Relaxed structures from a DFT study of SiH3(NEt2) adsorbed on bare cubic TaN(100), distorted

They can include metastable forms and reference structures, such as a clean host or a free molecule. Learned potentials proposed many of the starting structures, and made any amorphous part.

A slab (4 C, 13 H, 49 N, 1 Si and 48 Ta atoms), relaxed in vdW-DF2 with the first 32 atoms held:
115
Lattice="12.7711 0 0 0 12.7711 0 0 0 26.7592" pbc="T T F"
N 0 0 5.146
N 3.193 0 5.146
N 6.385 0 5.146
N 9.578 0 5.146
Ta 1.596 1.596 5.146
Ta 4.789 1.596 5.146
Ta 7.981 1.596 5.146
Ta 11.175 1.596 5.146
N 0 3.193 5.146
N 3.193 3.193 5.146
N 6.385 3.193 5.146
N 9.578 3.193 5.146
Ta 1.596 4.789 5.146
Ta 4.789 4.789 5.146
Ta 7.981 4.789 5.146
Ta 11.175 4.789 5.146
N 0 6.385 5.146
N 3.193 6.385 5.146
N 6.385 6.385 5.146
N 9.578 6.385 5.146
Ta 1.596 7.981 5.146
Ta 4.789 7.981 5.146
Ta 7.981 7.981 5.146
Ta 11.175 7.981 5.146
N 0 9.578 5.146
N 3.193 9.578 5.146
N 6.385 9.578 5.146
N 9.578 9.578 5.146
Ta 1.596 11.175 5.146
Ta 4.789 11.175 5.146
Ta 7.981 11.175 5.146
Ta 11.175 11.175 5.146
N 7.833 8.189 7.145
N 4.829 7.988 7.212
N 7.877 10.97 7.176
N 4.864 11.179 7.205
N 11.15 1.375 7.344
N 1.681 1.722 7.325
N 8.046 1.717 7.343
Ta 3.427 3.216 7.34
Ta 9.788 3.201 7.35
N 1.668 4.676 7.325
N 8.04 4.7 7.335
N 11.147 5.032 7.347
N 4.795 1.393 7.37
N 4.814 5.018 7.377
Ta 3.058 6.436 7.353
Ta 0.159 6.457 7.366
Ta 9.403 6.518 7.399
N 11.12 7.981 7.365
N 1.743 8.165 7.425
N 1.71 11 7.417
N 11.123 11.178 7.365
Ta 0.157 12.716 7.367
Ta 3.06 12.716 7.352
Ta 9.39 12.667 7.388
Ta 6.302 3.201 7.459
Ta 12.718 3.197 7.461
Ta 6.523 6.505 7.519
Ta 0.009 9.57 7.508
Ta 6.532 12.672 7.47
Ta 9.4 9.54 7.652
Ta 3.436 9.606 7.732
Ta 6.383 9.568 8.002
Ta 1.471 1.728 9.519
Ta 11.317 1.721 9.527
Ta 7.851 1.754 9.529
Ta 7.867 4.632 9.515
Ta 1.467 4.654 9.524
Ta 11.326 4.668 9.527
N 3.192 0.04 9.591
N 9.631 0.07 9.581
Ta 4.964 1.763 9.568
Ta 4.963 4.652 9.569
N 9.619 6.332 9.615
N 3.223 6.404 9.573
Ta 1.51 8.126 9.613
Ta 11.394 8.137 9.594
Ta 1.495 11.03 9.616
Ta 11.396 11.044 9.586
N 0.023 0.009 9.739
N 3.232 3.208 9.683
N 9.616 3.192 9.689
N 0.024 6.387 9.733
N 6.37 0.068 9.789
N 6.382 6.327 9.815
Ta 8.084 7.828 9.777
Ta 4.73 7.958 9.822
Ta 4.671 11.293 9.825
Ta 8.118 11.312 9.764
N 9.705 9.595 9.866
N 3.142 9.58 9.999
N 0.013 3.196 10.261
N 6.453 9.628 10.264
N 6.394 3.201 10.368
N 0.024 9.58 10.43
H 4.611 11.24 11.612
H 8.23 11.447 11.559
H 4.996 8.118 11.697
H 8.797 5.209 12.041
N 7.847 7.895 12.081
Si 6.344 9.296 12.069
H 6.492 6.285 12.274
H 9.273 9.44 12.312
H 9.919 7.836 12.609
C 7.352 6.668 12.818
C 9.058 8.489 12.793
C 8.38 5.539 13
H 7.894 4.679 13.467
H 9.225 5.831 13.625
H 6.985 6.974 13.805
C 8.915 8.73 14.31
H 8.061 9.372 14.534
H 9.817 9.239 14.659
H 8.814 7.808 14.882

A slab (48 N and 48 Ta atoms), relaxed in rev-vdW-DF2 with the first 32 atoms held:
96
Lattice="12.4534 0 0 0 12.4534 0 0 0 26.0936" pbc="T T F"
N 0 0 5.018
N 3.113 0 5.018
N 6.226 0 5.018
N 9.339 0 5.018
Ta 1.557 1.557 5.018
Ta 4.67 1.557 5.018
Ta 7.783 1.557 5.018
Ta 10.897 1.557 5.018
N 0 3.113 5.018
N 3.113 3.113 5.018
N 6.226 3.113 5.018
N 9.339 3.113 5.018
Ta 1.557 4.67 5.018
Ta 4.67 4.67 5.018
Ta 7.783 4.67 5.018
Ta 10.897 4.67 5.018
N 0 6.226 5.018
N 3.113 6.226 5.018
N 6.226 6.226 5.018
N 9.339 6.226 5.018
Ta 1.557 7.783 5.018
Ta 4.67 7.783 5.018
Ta 7.783 7.783 5.018
Ta 10.897 7.783 5.018
N 0 9.339 5.018
N 3.113 9.339 5.018
N 6.226 9.339 5.018
N 9.339 9.339 5.018
Ta 1.557 10.897 5.018
Ta 4.67 10.897 5.018
Ta 7.783 10.897 5.018
Ta 10.897 10.897 5.018
Ta 2.946 0 7.169
Ta 9.179 0 7.166
N 4.654 1.379 7.157
N 10.883 1.381 7.159
N 1.574 1.734 7.155
N 7.798 1.732 7.158
Ta 3.28 3.113 7.169
Ta 9.502 3.113 7.166
N 1.574 4.493 7.156
N 7.799 4.495 7.158
N 4.654 4.847 7.157
N 10.883 4.846 7.16
Ta 2.946 6.227 7.169
Ta 9.179 6.227 7.167
N 4.654 7.605 7.157
N 10.883 7.608 7.159
N 1.574 7.96 7.155
N 7.799 7.959 7.157
Ta 3.28 9.339 7.169
Ta 9.502 9.34 7.166
N 1.574 10.719 7.155
N 7.798 10.721 7.158
N 4.654 11.074 7.157
N 10.883 11.072 7.159
Ta 0.12 0 7.252
Ta 6.342 0 7.256
Ta 6.109 3.113 7.254
Ta 12.34 3.113 7.256
Ta 0.12 6.227 7.253
Ta 6.343 6.227 7.256
Ta 6.109 9.339 7.253
Ta 12.34 9.339 7.256
Ta 1.476 1.528 9.265
Ta 7.7 1.513 9.267
Ta 4.755 1.594 9.267
Ta 10.984 1.608 9.268
Ta 4.755 4.632 9.267
Ta 10.983 4.619 9.269
Ta 1.475 4.699 9.266
Ta 7.7 4.713 9.267
Ta 7.7 7.74 9.267
Ta 1.475 7.755 9.265
Ta 4.754 7.821 9.267
Ta 10.984 7.834 9.268
Ta 10.984 10.846 9.269
Ta 1.476 10.925 9.265
Ta 4.755 10.859 9.267
Ta 7.7 10.94 9.267
N 3.101 0 9.424
N 9.333 0 9.421
N 3.127 3.113 9.431
N 9.349 3.113 9.426
N 3.101 6.227 9.424
N 9.332 6.227 9.422
N 3.127 9.34 9.431
N 9.349 9.34 9.426
N 6.186 0 9.692
N 12.416 0 9.67
N 0.043 3.114 9.706
N 6.269 3.113 9.684
N 6.186 6.227 9.691
N 12.415 6.227 9.67
N 0.043 9.34 9.706
N 6.268 9.34 9.684
